Relaxed structures: Pmmn Cu3Al(001) on P42/nmc Zn3P2(001)

6 cells of Cu3Al(001) on 2 of Zn3P2(001), with [100] along [100]; the film is strained by +4.6% and −4.2% in the plane and −0.6% along its normal. The learned potential PET-MAD placed the film on the substrate, for up to three pairs of terminations. DFT then relaxed up to 6 Å on each side of the interface, with the rest of the substrate held and the rest of the film rigid, and the same atoms of each slab alone.

The interface (36 Al, 108 Cu, 64 P and 96 Zn atoms), relaxed in r2SCAN+rVV10:
304
Lattice="7.9961 0 0 0 15.9922 0 0 0 50.4" pbc="T T F"
P 7.993 0.004 7.595
P 7.993 8 7.595
P 7.992 4 7.73
P 7.992 11.996 7.73
Zn 7.965 1.978 8.724
Zn 7.981 6.024 8.725
Zn 7.965 9.975 8.724
Zn 7.981 14.02 8.725
Zn 1.621 0.005 9.369
Zn 6.363 0.002 9.376
Zn 1.621 8.001 9.369
Zn 6.363 7.998 9.376
Zn 1.565 3.997 9.573
Zn 6.416 4 9.577
Zn 1.565 11.993 9.573
Zn 6.416 11.995 9.577
P 2.014 1.952 10.623
P 5.978 1.953 10.629
P 2.012 6.046 10.617
P 5.979 6.045 10.628
P 2.014 9.948 10.623
P 5.978 9.949 10.629
P 2.012 14.042 10.617
P 5.979 14.041 10.628
Zn 3.991 5.737 11.845
Zn 3.991 13.733 11.845
Zn 0.001 2.228 11.924
Zn 3.992 2.251 11.853
Zn 0.004 5.765 11.922
Zn 0.001 10.224 11.924
Zn 3.992 10.247 11.853
Zn 0.004 13.761 11.922
Zn 1.975 7.991 12.29
Zn 6.022 7.989 12.292
Zn 1.975 15.987 12.29
Zn 6.022 15.985 12.292
P 3.998 0 13.392
P 3.998 3.998 13.406
P 3.998 7.996 13.392
P 3.998 11.994 13.406
P 0 0 13.483
P 0 3.998 13.497
P 0 7.996 13.483
P 0 11.994 13.497
Zn 2.025 3.998 14.615
Zn 5.971 3.998 14.615
Zn 2.025 11.994 14.615
Zn 5.971 11.994 14.615
Zn 3.998 1.739 14.964
Zn 3.998 6.257 14.964
Zn 3.998 9.735 14.964
Zn 3.998 14.253 14.964
Zn 0 1.738 15.065
Zn 0 6.259 15.065
Zn 0 9.734 15.065
Zn 0 14.255 15.065
P 2.03 2.03 16.271
P 5.967 2.03 16.271
P 2.03 5.967 16.271
P 5.967 5.967 16.271
P 2.03 10.026 16.271
P 5.967 10.026 16.271
P 2.03 13.963 16.271
P 5.967 13.963 16.271
Zn 1.738 0 17.478
Zn 6.259 0 17.478
Zn 1.738 7.996 17.478
Zn 6.259 7.996 17.478
Zn 1.739 3.998 17.579
Zn 6.257 3.998 17.579
Zn 1.739 11.994 17.579
Zn 6.257 11.994 17.579
Zn 3.998 2.025 17.927
Zn 3.998 5.971 17.927
Zn 3.998 10.021 17.927
Zn 3.998 13.967 17.927
P 3.998 0 19.045
P 3.998 7.996 19.045
P 0 0 19.06
P 3.998 3.998 19.136
P 0 7.996 19.06
P 3.998 11.994 19.136
P 0 3.998 19.151
P 0 11.994 19.151
Zn 0 1.973 20.268
Zn 0 6.023 20.268
Zn 0 9.969 20.268
Zn 0 14.019 20.268
Zn 2.259 0 20.617
Zn 5.737 0 20.617
Zn 2.259 7.996 20.617
Zn 5.737 7.996 20.617
Zn 2.261 3.998 20.718
Zn 5.736 3.998 20.718
Zn 2.261 11.994 20.718
Zn 5.736 11.994 20.718
P 1.969 1.969 21.924
P 6.028 1.969 21.924
P 1.969 6.028 21.924
P 6.028 6.028 21.924
P 1.969 9.965 21.924
P 6.028 9.965 21.924
P 1.969 14.024 21.924
P 6.028 14.024 21.924
Zn 3.998 2.261 23.131
Zn 3.998 5.736 23.131
Zn 3.998 10.257 23.131
Zn 3.998 13.732 23.131
Zn 0 2.259 23.232
Zn 0 5.737 23.232
Zn 0 10.255 23.232
Zn 0 13.733 23.232
Zn 1.973 0 23.58
Zn 6.023 0 23.58
Zn 1.973 7.996 23.58
Zn 6.023 7.996 23.58
P 3.998 0 24.698
P 3.944 4.003 24.739
P 7.848 3.994 24.738
P 3.998 7.996 24.698
P 3.938 12.011 24.737
P 7.875 11.987 24.748
P 0.001 15.926 24.725
P 7.99 7.936 24.756
Zn 1.865 3.724 25.819
Zn 3.623 6.07 25.942
Zn 1.898 11.802 25.854
Zn 5.901 3.93 26.041
Zn 5.907 11.809 25.965
Zn 7.877 6.049 26.187
Zn 7.958 14.048 26.167
Zn 4.078 14.126 26.185
Zn 0.067 1.377 26.491
Zn 4.168 1.535 26.495
Zn 0.005 9.369 26.546
Zn 4.128 9.594 26.477
P 2.076 1.972 27.473
P 1.904 5.779 27.517
P 2.021 9.995 27.513
P 2.01 13.799 27.454
P 6.218 2.148 27.571
P 6.197 10.204 27.676
P 6.258 14.03 27.821
P 6.418 5.852 28.022
Zn 1.412 15.882 28.434
Zn 4.138 5.857 28.549
Zn 1.479 7.913 28.506
Zn 4.103 13.85 28.847
Zn 1.765 3.796 28.918
Zn 1.665 11.911 28.885
Zn 4.716 9.398 29.24
Zn 6.837 12.173 29.338
Zn 4.968 1.519 29.371
Zn 7.017 3.878 29.381
Zn 7.09 15.569 29.494
Zn 7.14 7.459 29.651
P 4.021 3.775 29.921
P 3.938 11.684 29.925
P 3.36 7.637 30.001
P 3.325 15.842 29.955
Cu 1.232 7.885 31.008
Cu 1.116 2.687 31.138
Cu 1.155 13.149 31.143
Al 1.151 15.895 31.098
Al 1.143 5.26 31.238
Al 1.143 10.54 31.195
Cu 5.229 7.913 31.304
Cu 5.214 13.152 31.27
Al 5.252 5.287 31.352
Al 5.249 15.865 31.445
Cu 5.246 2.635 31.504
Al 5.323 10.551 31.534
Cu 7.202 1.263 31.774
Cu 7.247 9.12 31.833
Cu 3.16 1.288 31.912
Cu 7.213 3.965 31.946
Cu 3.176 9.194 31.95
Cu 7.241 11.9 31.886
Cu 3.186 14.509 31.898
Cu 7.193 14.484 31.863
Cu 3.132 3.938 32.004
Cu 3.179 6.563 32.008
Cu 7.214 6.592 31.964
Cu 3.14 11.856 32.02
Cu 1.165 1.26 33.311
Cu 1.184 14.55 33.326
Cu 1.185 6.611 33.431
Cu 1.186 9.193 33.385
Cu 5.18 1.239 33.512
Cu 1.191 3.905 33.482
Cu 5.194 6.592 33.511
Cu 5.185 9.169 33.528
Cu 1.189 11.893 33.465
Cu 5.185 14.506 33.48
Cu 5.193 3.941 33.577
Cu 5.199 11.932 33.568
Al 7.193 2.565 34.122
Cu 3.193 10.543 34.136
Cu 7.192 10.546 34.08
Cu 3.169 15.891 34.119
Cu 7.19 15.893 34.092
Al 3.175 2.557 34.159
Cu 7.211 5.249 34.154
Cu 3.182 5.252 34.153
Al 3.176 7.896 34.217
Al 7.203 7.905 34.197
Al 3.164 13.242 34.163
Al 7.219 13.23 34.155
Al 1.184 15.899 35.635
Cu 1.185 2.554 35.665
Cu 5.195 2.561 35.703
Al 1.194 5.255 35.683
Al 5.195 5.256 35.717
Cu 1.185 7.905 35.722
Cu 5.194 7.901 35.731
Al 1.184 10.547 35.653
Al 5.199 10.555 35.703
Cu 1.193 13.247 35.675
Cu 5.194 13.242 35.706
Al 5.193 15.889 35.689
Cu 3.192 1.238 36.386
Cu 7.19 1.238 36.386
Cu 3.191 3.905 36.386
Cu 7.189 3.905 36.386
Cu 3.192 6.568 36.386
Cu 7.19 6.568 36.386
Cu 3.191 9.235 36.386
Cu 7.189 9.235 36.386
Cu 3.192 11.899 36.386
Cu 7.19 11.899 36.386
Cu 3.191 14.566 36.386
Cu 7.189 14.566 36.386
Cu 1.192 1.239 37.884
Cu 5.19 1.239 37.884
Cu 1.192 3.903 37.885
Cu 5.191 3.903 37.885
Cu 1.192 6.569 37.884
Cu 5.19 6.569 37.884
Cu 1.192 9.234 37.885
Cu 5.191 9.234 37.885
Cu 1.192 11.9 37.884
Cu 5.19 11.9 37.884
Cu 1.192 14.565 37.885
Cu 5.191 14.565 37.885
Al 3.191 2.571 38.539
Al 7.189 2.571 38.539
Al 3.191 7.902 38.539
Al 7.189 7.902 38.539
Al 3.191 13.232 38.539
Al 7.189 13.232 38.539
Cu 3.192 5.236 38.552
Cu 7.19 5.236 38.552
Cu 3.192 10.566 38.552
Cu 7.19 10.566 38.552
Cu 3.192 15.897 38.552
Cu 7.19 15.897 38.552
Cu 1.192 2.57 40.091
Cu 5.19 2.57 40.091
Al 1.192 5.236 40.081
Al 5.19 5.236 40.081
Cu 1.192 7.901 40.091
Cu 5.19 7.901 40.091
Al 1.192 10.567 40.081
Al 5.19 10.567 40.081
Cu 1.192 13.232 40.091
Cu 5.19 13.232 40.091
Al 1.192 15.898 40.081
Al 5.19 15.898 40.081
Cu 3.192 1.242 40.723
Cu 7.19 1.242 40.723
Cu 3.19 3.897 40.722
Cu 7.188 3.897 40.722
Cu 3.192 6.572 40.723
Cu 7.19 6.572 40.723
Cu 3.19 9.228 40.722
Cu 7.188 9.228 40.722
Cu 3.192 11.903 40.723
Cu 7.19 11.903 40.723
Cu 3.19 14.559 40.722
Cu 7.188 14.559 40.722
Cu 1.191 1.232 42.296
Cu 5.189 1.232 42.296
Cu 1.191 3.903 42.297
Cu 5.189 3.903 42.297
Cu 1.191 6.563 42.296
Cu 5.189 6.563 42.296
Cu 1.191 9.234 42.297
Cu 5.189 9.234 42.297
Cu 1.191 11.893 42.296
Cu 5.189 11.893 42.296
Cu 1.191 14.565 42.297
Cu 5.189 14.565 42.297
Cu 3.191 5.233 42.843
Cu 7.189 5.233 42.843
Cu 3.191 10.564 42.843
Cu 7.189 10.564 42.843
Cu 3.191 15.895 42.843
Cu 7.189 15.895 42.843
Al 3.189 2.569 42.901
Al 7.187 2.569 42.901
Al 3.189 7.899 42.901
Al 7.187 7.899 42.901
Al 3.189 13.23 42.901
Al 7.187 13.23 42.901

The strained slab of Pmmn Cu3Al(001) alone (36 Al and 108 Cu atoms), relaxed in r2SCAN+rVV10:
144
Lattice="7.9961 0 0 0 15.9922 0 0 0 25.6" pbc="T T F"
Al 1.195 5.242 6.943
Al 5.193 5.242 6.943
Al 1.195 10.573 6.943
Al 5.193 10.573 6.943
Al 1.195 15.904 6.943
Al 5.193 15.904 6.943
Cu 1.195 2.577 7.051
Cu 5.194 2.577 7.051
Cu 1.195 7.908 7.051
Cu 5.194 7.908 7.051
Cu 1.195 13.238 7.051
Cu 5.194 13.238 7.051
Cu 3.195 1.223 7.59
Cu 7.192 1.223 7.59
Cu 3.195 3.931 7.59
Cu 7.192 3.931 7.59
Cu 3.195 6.554 7.59
Cu 7.192 6.554 7.59
Cu 3.195 9.261 7.59
Cu 7.192 9.261 7.59
Cu 3.195 11.884 7.59
Cu 7.192 11.884 7.59
Cu 3.195 14.592 7.59
Cu 7.192 14.592 7.59
Cu 1.196 1.235 9.149
Cu 5.194 1.235 9.149
Cu 1.196 3.92 9.149
Cu 5.194 3.92 9.149
Cu 1.196 6.566 9.149
Cu 5.194 6.566 9.149
Cu 1.196 9.25 9.149
Cu 5.194 9.25 9.149
Cu 1.196 11.896 9.149
Cu 5.194 11.896 9.149
Cu 1.196 14.581 9.149
Cu 5.194 14.581 9.149
Al 3.195 2.577 9.803
Al 7.193 2.577 9.803
Cu 3.195 5.242 9.82
Cu 7.193 5.242 9.82
Al 3.195 7.908 9.803
Al 7.193 7.908 9.803
Cu 3.195 10.573 9.82
Cu 7.193 10.573 9.82
Al 3.195 13.239 9.803
Al 7.193 13.239 9.803
Cu 3.195 15.904 9.82
Cu 7.193 15.904 9.82
Cu 1.196 2.578 11.352
Cu 5.194 2.578 11.352
Al 1.196 5.243 11.359
Al 5.194 5.243 11.359
Cu 1.196 7.908 11.352
Cu 5.194 7.908 11.352
Al 1.196 10.574 11.359
Al 5.194 10.574 11.359
Cu 1.196 13.239 11.352
Cu 5.194 13.239 11.352
Al 1.196 15.904 11.359
Al 5.194 15.904 11.359
Cu 3.195 1.244 12.048
Cu 7.193 1.244 12.048
Cu 3.194 3.911 12.048
Cu 7.192 3.911 12.048
Cu 3.195 6.575 12.048
Cu 7.193 6.575 12.048
Cu 3.194 9.242 12.048
Cu 7.192 9.242 12.048
Cu 3.195 11.906 12.048
Cu 7.193 11.906 12.048
Cu 3.194 14.573 12.048
Cu 7.192 14.573 12.048
Cu 1.196 1.245 13.547
Cu 5.194 1.245 13.547
Cu 1.196 3.91 13.548
Cu 5.194 3.91 13.548
Cu 1.196 6.576 13.547
Cu 5.194 6.576 13.547
Cu 1.196 9.241 13.548
Cu 5.194 9.241 13.548
Cu 1.196 11.907 13.547
Cu 5.194 11.907 13.547
Cu 1.196 14.571 13.548
Cu 5.194 14.571 13.548
Al 3.194 2.577 14.202
Al 7.192 2.577 14.202
Cu 3.195 5.242 14.215
Cu 7.193 5.242 14.215
Al 3.194 7.908 14.202
Al 7.192 7.908 14.202
Cu 3.195 10.573 14.215
Cu 7.193 10.573 14.215
Al 3.194 13.239 14.202
Al 7.192 13.239 14.202
Cu 3.195 15.904 14.215
Cu 7.193 15.904 14.215
Al 1.195 5.243 15.744
Al 5.193 5.243 15.744
Al 1.195 10.574 15.744
Al 5.193 10.574 15.744
Al 1.195 15.904 15.744
Al 5.193 15.904 15.744
Cu 1.195 2.577 15.754
Cu 5.194 2.577 15.754
Cu 1.195 7.907 15.754
Cu 5.194 7.907 15.754
Cu 1.195 13.238 15.754
Cu 5.194 13.238 15.754
Cu 3.195 1.248 16.386
Cu 7.193 1.248 16.386
Cu 3.193 3.904 16.385
Cu 7.191 3.904 16.385
Cu 3.195 6.579 16.386
Cu 7.193 6.579 16.386
Cu 3.193 9.235 16.385
Cu 7.191 9.235 16.385
Cu 3.195 11.91 16.386
Cu 7.193 11.91 16.386
Cu 3.193 14.565 16.385
Cu 7.191 14.565 16.385
Cu 1.195 1.239 17.959
Cu 5.193 1.239 17.959
Cu 1.195 3.91 17.959
Cu 5.193 3.91 17.959
Cu 1.195 6.569 17.959
Cu 5.193 6.569 17.959
Cu 1.195 9.24 17.959
Cu 5.193 9.24 17.959
Cu 1.195 11.9 17.959
Cu 5.193 11.9 17.959
Cu 1.195 14.571 17.959
Cu 5.193 14.571 17.959
Cu 3.194 5.24 18.506
Cu 7.192 5.24 18.506
Cu 3.194 10.571 18.506
Cu 7.192 10.571 18.506
Cu 3.194 15.901 18.506
Cu 7.192 15.901 18.506
Al 3.192 2.575 18.563
Al 7.191 2.575 18.563
Al 3.192 7.906 18.563
Al 7.191 7.906 18.563
Al 3.192 13.237 18.563
Al 7.191 13.237 18.563
